Relaxed point defects in Zr2V2C3 (C2/m)

Each is one defect in a periodic cell, named by the atoms that it adds and removes. Nearby atoms may have rearranged, and its site needn't be the most stable one. Unless it was free, the lattice is the bulk crystal's, which may come from another functional.

O in place of one C atom (C26OV18Zr18), relaxed in r2SCAN:
63
Lattice="0 -9.5253 0 -7.1479 4.7627 5.0553 -9.2096 0 -4.9809" pbc="T T T"
C -6.915 -7.938 -3.67
C -6.913 -4.763 -3.662
C -6.915 -1.587 -3.67
V -8.131 -6.354 -3.282
V -8.131 -3.172 -3.282
V -8.108 0 -3.239
V -6.532 -7.934 -1.673
V -6.536 -4.763 -1.67
V -6.532 -1.592 -1.673
V -11.984 -6.349 -1.649
V -11.984 -3.176 -1.649
V -11.997 0 -1.642
C -7.754 -6.348 -1.289
C -13.216 -4.763 -1.265
C -7.754 -3.177 -1.289
C -13.221 -1.591 -1.266
C -7.756 0 -1.3
C -13.221 1.591 -1.266
Zr -3.952 -6.351 -0.794
Zr -9.412 -4.763 -0.763
Zr -14.843 -3.172 -0.752
Zr -3.952 -3.175 -0.794
Zr -9.418 -1.59 -0.773
Zr -3.96 0 -0.795
Zr -9.418 1.59 -0.773
Zr -14.843 3.172 -0.752
Zr -14.867 0 -0.742
C -5.45 -7.936 0.025
C 0 -6.375 0
C -5.448 -4.763 0.023
C -10.907 -3.173 0.049
C 0 -3.15 0
C -5.45 -1.59 0.025
O 0 0 0
C -10.907 3.173 0.049
C -10.91 0 0.052
Zr -1.515 -7.935 0.826
Zr -6.94 -6.352 0.848
Zr -1.49 -4.763 0.817
Zr -6.94 -3.173 0.848
Zr -1.515 -1.591 0.826
Zr -6.946 0 0.837
Zr -12.398 -4.763 0.87
Zr -12.406 -1.588 0.869
Zr -12.406 1.588 0.869
C -3.137 -6.354 1.34
C -3.137 -3.172 1.34
C -3.142 0 1.339
C -8.602 -4.763 1.374
C -8.603 -1.586 1.363
C -8.603 1.586 1.363
V -4.36 -4.763 1.717
V -9.826 -3.171 1.748
V -4.374 -1.586 1.723
V -9.822 0 1.745
V -4.374 1.586 1.723
V -9.826 3.171 1.748
V -8.249 -4.763 3.314
V -8.226 -1.591 3.356
V -8.226 1.591 3.356
C -9.442 -3.176 3.744
C -9.444 0 3.737
C -9.442 3.176 3.744

As in place of one C atom (AsC26V18Zr18), relaxed in r2SCAN:
63
Lattice="0 -9.5253 0 -7.1479 4.7627 5.0553 -9.2096 0 -4.9809" pbc="T T T"
C -6.901 -7.909 -3.71
C -6.916 -4.763 -3.687
C -6.901 -1.617 -3.71
V -8.106 0 -3.466
V -8.131 -6.335 -3.305
V -8.131 -3.19 -3.305
V -6.393 -7.732 -1.726
V -6.502 -4.763 -1.683
V -6.393 -1.793 -1.726
V -11.998 -6.344 -1.648
V -11.998 -3.181 -1.648
V -11.99 0 -1.643
C -7.751 -6.319 -1.296
C -13.219 -4.763 -1.281
C -7.751 -3.206 -1.296
C -13.208 -1.585 -1.275
C -13.208 1.585 -1.275
As -7.725 0 -1.244
Zr -3.946 -6.339 -0.78
Zr -9.407 -4.763 -0.769
Zr -14.871 -3.157 -0.8
Zr -3.946 -3.187 -0.78
Zr -14.873 0 -0.773
Zr -3.964 0 -0.781
Zr -14.871 3.157 -0.8
Zr -9.513 -1.682 -0.723
Zr -9.513 1.682 -0.723
C -5.43 -7.911 0.044
C -5.447 -4.763 0.035
C -5.43 -1.614 0.044
C -10.935 -6.328 0.067
C -10.935 -3.198 0.067
C -10.911 0 0.051
Zr -1.489 -7.939 0.816
Zr -1.49 -4.763 0.827
Zr -1.489 -1.587 0.816
Zr -6.954 -6.343 0.856
Zr -12.41 -4.763 0.856
Zr -6.954 -3.183 0.856
Zr -12.411 -1.575 0.859
Zr -12.411 1.575 0.859
Zr -6.868 0 1.078
C -3.133 0 1.345
C -3.133 -6.347 1.351
C -8.627 -4.763 1.372
C -3.133 -3.178 1.351
C -8.62 -1.597 1.387
C -8.62 1.597 1.387
V -4.364 -4.763 1.72
V -4.351 -1.587 1.725
V -4.351 1.587 1.725
V -9.862 -3.187 1.78
V -9.843 0 1.762
V -9.862 3.187 1.78
V -8.255 -4.763 3.342
V -8.243 -1.592 3.368
V -8.243 1.592 3.368
C -9.45 0 3.749
C -9.461 -3.178 3.757
C -9.461 3.178 3.757
C -7.155 -4.763 4.993
C -7.153 -1.584 5.048
C -7.153 1.584 5.048

Se in place of one C atom (C26SeV18Zr18), relaxed in r2SCAN:
63
Lattice="0 -9.5253 0 -7.1479 4.7627 5.0553 -9.2096 0 -4.9809" pbc="T T T"
Se -9.206 -9.523 -4.979
C -9.206 -6.358 -4.979
C -9.206 -3.163 -4.979
C -6.844 -7.912 -3.655
C -6.894 -4.76 -3.66
C -6.844 -1.609 -3.656
V -8.108 -6.344 -3.285
V -8.108 -3.177 -3.285
V -7.946 0.002 -3.13
V -11.952 -6.341 -1.661
V -6.529 -4.76 -1.664
V -11.953 -3.179 -1.661
V -11.963 0.002 -1.659
V -6.501 -7.903 -1.649
V -6.501 -1.618 -1.649
C -7.748 -6.342 -1.291
C -13.181 -4.76 -1.261
C -7.748 -3.179 -1.291
C -13.166 -1.552 -1.263
C -13.166 1.556 -1.263
C -7.698 0.002 -1.223
Zr -3.978 -6.334 -0.798
Zr -9.414 -4.76 -0.797
Zr -3.978 -3.187 -0.798
Zr -14.72 -3.071 -0.791
Zr -9.391 -1.583 -0.774
Zr -3.991 0.002 -0.783
Zr -9.391 1.588 -0.774
Zr -14.72 3.075 -0.791
Zr -14.86 0.002 -0.741
C -10.892 -6.358 0.026
C -5.471 -4.76 0.045
C -10.892 -3.162 0.026
C -10.878 0.002 0.032
C -5.457 -1.596 0.052
C -5.457 1.6 0.052
Zr -1.49 -4.76 0.818
Zr -1.63 -7.834 0.868
Zr -6.958 -6.346 0.851
Zr -12.359 -4.76 0.86
Zr -6.958 -3.175 0.851
Zr -1.63 -1.687 0.868
Zr -12.371 -1.571 0.875
Zr -6.936 0.002 0.874
Zr -12.371 1.576 0.875
C -3.183 -6.314 1.341
C -8.652 -4.76 1.301
C -3.183 -3.207 1.341
C -3.168 0.002 1.338
C -8.602 -1.579 1.368
C -8.602 1.584 1.368
V -4.386 -4.76 1.736
V -9.849 -3.14 1.726
V -4.397 -1.579 1.738
V -9.821 0.002 1.741
V -4.397 1.583 1.738
V -9.849 3.144 1.726
V -8.403 -4.761 3.208
V -8.241 -1.581 3.362
V -8.242 1.586 3.362
C -9.506 -3.149 3.733
C -9.456 0.002 3.737
C -9.506 3.154 3.733

B in place of one C atom (BC26V18Zr18), relaxed in r2SCAN:
63
Lattice="0 -9.5253 0 -7.1479 4.7627 5.0553 -9.2096 0 -4.9809" pbc="T T T"
C -6.909 -7.934 -3.671
C -6.91 -4.763 -3.669
C -6.909 -1.592 -3.671
V -8.133 -6.349 -3.286
V -8.133 -3.176 -3.286
V -8.131 0 -3.315
V -6.492 -7.886 -1.684
V -6.521 -4.763 -1.678
V -6.492 -1.639 -1.684
V -11.985 -6.347 -1.649
V -11.985 -3.178 -1.649
V -11.982 0 -1.648
C -7.751 -6.344 -1.294
C -13.211 -4.763 -1.27
C -7.751 -3.182 -1.294
C -13.207 -1.588 -1.268
B -7.733 0 -1.295
C -13.207 1.588 -1.268
Zr -3.957 -6.347 -0.791
Zr -9.41 -4.763 -0.768
Zr -14.867 -3.172 -0.756
Zr -3.957 -3.178 -0.791
Zr -9.427 -1.603 -0.761
Zr -14.866 0 -0.752
Zr -3.965 0 -0.786
Zr -9.427 1.603 -0.761
Zr -14.867 3.172 -0.756
C -5.447 -7.931 0.033
C -5.451 -4.763 0.027
C -5.447 -1.595 0.033
C -10.907 0 0.05
C -10.909 -6.347 0.05
C -10.909 -3.178 0.05
Zr -1.496 -7.938 0.816
Zr -6.951 -6.35 0.846
Zr -1.494 -4.763 0.819
Zr -6.951 -3.175 0.846
Zr -1.496 -1.587 0.816
Zr -12.406 -4.763 0.866
Zr -12.401 -1.584 0.866
Zr -6.931 0 0.896
Zr -12.401 1.584 0.866
C -3.147 -6.349 1.344
C -3.147 -3.176 1.344
C -3.147 0 1.344
C -8.611 -4.763 1.368
C -8.605 -1.592 1.372
C -8.605 1.592 1.372
V -4.373 -4.763 1.724
V -4.368 -1.588 1.727
V -9.827 0 1.746
V -4.368 1.588 1.727
V -9.839 -3.177 1.756
V -9.839 3.177 1.756
V -8.235 -4.763 3.352
V -8.231 -1.59 3.357
V -8.231 1.59 3.357
C -9.455 -3.176 3.743
C -9.451 0 3.739
C -9.455 3.176 3.743
C -7.153 -4.763 5.042
C -7.149 -1.587 5.053
C -7.149 1.587 5.053

N in place of one C atom (C26NV18Zr18), relaxed in r2SCAN:
63
Lattice="0 -9.5253 0 -7.1479 4.7627 5.0553 -9.2096 0 -4.9809" pbc="T T T"
N -9.206 -9.523 -4.979
C -9.206 -6.358 -4.979
C -9.206 -3.163 -4.979
C -6.909 -7.938 -3.667
C -6.905 -4.76 -3.663
C -6.908 -1.583 -3.666
V -8.125 -6.348 -3.279
V -8.125 -3.173 -3.279
V -8.129 0.003 -3.283
V -6.531 -7.937 -1.675
V -6.529 -4.761 -1.671
V -6.531 -1.584 -1.675
V -11.983 -6.348 -1.646
V -11.983 -3.173 -1.646
V -11.989 0.002 -1.644
C -7.751 -6.347 -1.289
C -13.209 -4.76 -1.265
C -7.751 -3.173 -1.289
C -13.211 -1.588 -1.267
C -7.757 0.002 -1.302
C -13.211 1.592 -1.267
Zr -3.951 -6.349 -0.791
Zr -9.406 -4.76 -0.761
Zr -3.951 -3.172 -0.791
Zr -9.411 -1.586 -0.77
Zr -3.955 0.002 -0.794
Zr -9.411 1.591 -0.77
Zr -14.862 -3.18 -0.74
Zr -14.862 0.002 -0.742
Zr -14.862 3.184 -0.74
C -5.448 -7.935 0.025
C -5.446 -4.76 0.026
C -5.448 -1.586 0.025
C -10.901 -6.348 0.052
C -10.901 -3.173 0.052
C -10.904 0.002 0.051
Zr -1.488 -7.943 0.817
Zr -6.938 -6.349 0.847
Zr -1.488 -4.761 0.82
Zr -6.938 -3.172 0.847
Zr -1.488 -1.578 0.817
Zr -6.944 0.002 0.837
Zr -12.394 -4.761 0.871
Zr -12.398 -1.586 0.868
Zr -12.398 1.591 0.868
C -3.138 -6.35 1.344
C -3.139 -3.171 1.344
C -3.14 0.002 1.342
C -8.592 -4.76 1.38
C -8.598 -1.585 1.367
C -8.598 1.589 1.367
V -4.361 -4.761 1.722
V -4.366 -1.586 1.723
V -9.82 0.002 1.748
V -4.367 1.591 1.723
V -9.819 -3.174 1.752
V -9.819 3.178 1.752
V -8.22 -4.76 3.36
V -8.224 -1.585 3.357
V -8.224 1.59 3.357
C -9.441 -3.175 3.744
C -9.445 0.002 3.739
C -9.441 3.18 3.744

F in place of one C atom (C26FV18Zr18), relaxed in r2SCAN:
63
Lattice="0 -9.5253 0 -7.1479 4.7627 5.0553 -9.2096 0 -4.9809" pbc="T T T"
C -9.206 -6.391 -4.979
C -9.206 -3.13 -4.98
C -6.915 -7.929 -3.675
C -6.915 -4.76 -3.658
C -6.915 -1.591 -3.675
V -8.133 -6.364 -3.284
V -8.133 -3.157 -3.284
V -8.069 0.003 -3.157
V -6.519 -7.924 -1.667
V -6.535 -4.76 -1.67
V -6.519 -1.596 -1.667
V -11.97 -6.34 -1.65
V -11.971 -3.18 -1.65
V -11.988 0.002 -1.637
C -7.751 -6.346 -1.287
C -13.207 -4.761 -1.264
C -7.751 -3.175 -1.287
C -13.213 -1.583 -1.26
C -7.734 0.002 -1.271
C -13.213 1.587 -1.26
Zr -3.946 -6.346 -0.801
Zr -9.414 -4.76 -0.773
Zr -3.946 -3.175 -0.8
Zr -14.785 -3.128 -0.786
Zr -9.413 -1.59 -0.77
Zr -3.948 0.002 -0.792
Zr -9.413 1.594 -0.77
Zr -14.784 3.132 -0.786
Zr -14.862 0.002 -0.736
C -5.444 -7.932 0.029
C -5.447 -4.76 0.021
C -10.905 -3.169 0.049
C -5.444 -1.589 0.029
C -10.905 3.174 0.048
F -16.354 -4.761 0.075
C -10.903 0.002 0.056
Zr -6.936 -6.352 0.847
Zr -1.488 -4.761 0.814
Zr -6.936 -3.168 0.848
Zr -6.935 0.002 0.85
Zr -1.565 -7.891 0.864
Zr -12.401 -4.76 0.868
Zr -12.404 -1.584 0.878
Zr -1.565 -1.63 0.864
Zr -12.404 1.588 0.878
C -3.137 -6.346 1.337
C -8.616 -4.76 1.348
C -3.137 -3.175 1.337
C -3.142 0.002 1.342
C -8.598 -1.583 1.364
C -8.599 1.587 1.364
V -4.362 -4.76 1.715
V -9.831 -3.161 1.744
V -4.38 -1.578 1.727
V -9.814 0.002 1.748
V -4.379 1.582 1.727
V -9.831 3.166 1.744
V -8.281 -4.76 3.233
V -8.217 -1.601 3.361
V -8.217 1.606 3.361
C -9.435 0.002 3.735
C -9.434 -3.167 3.753
C -9.434 3.171 3.753
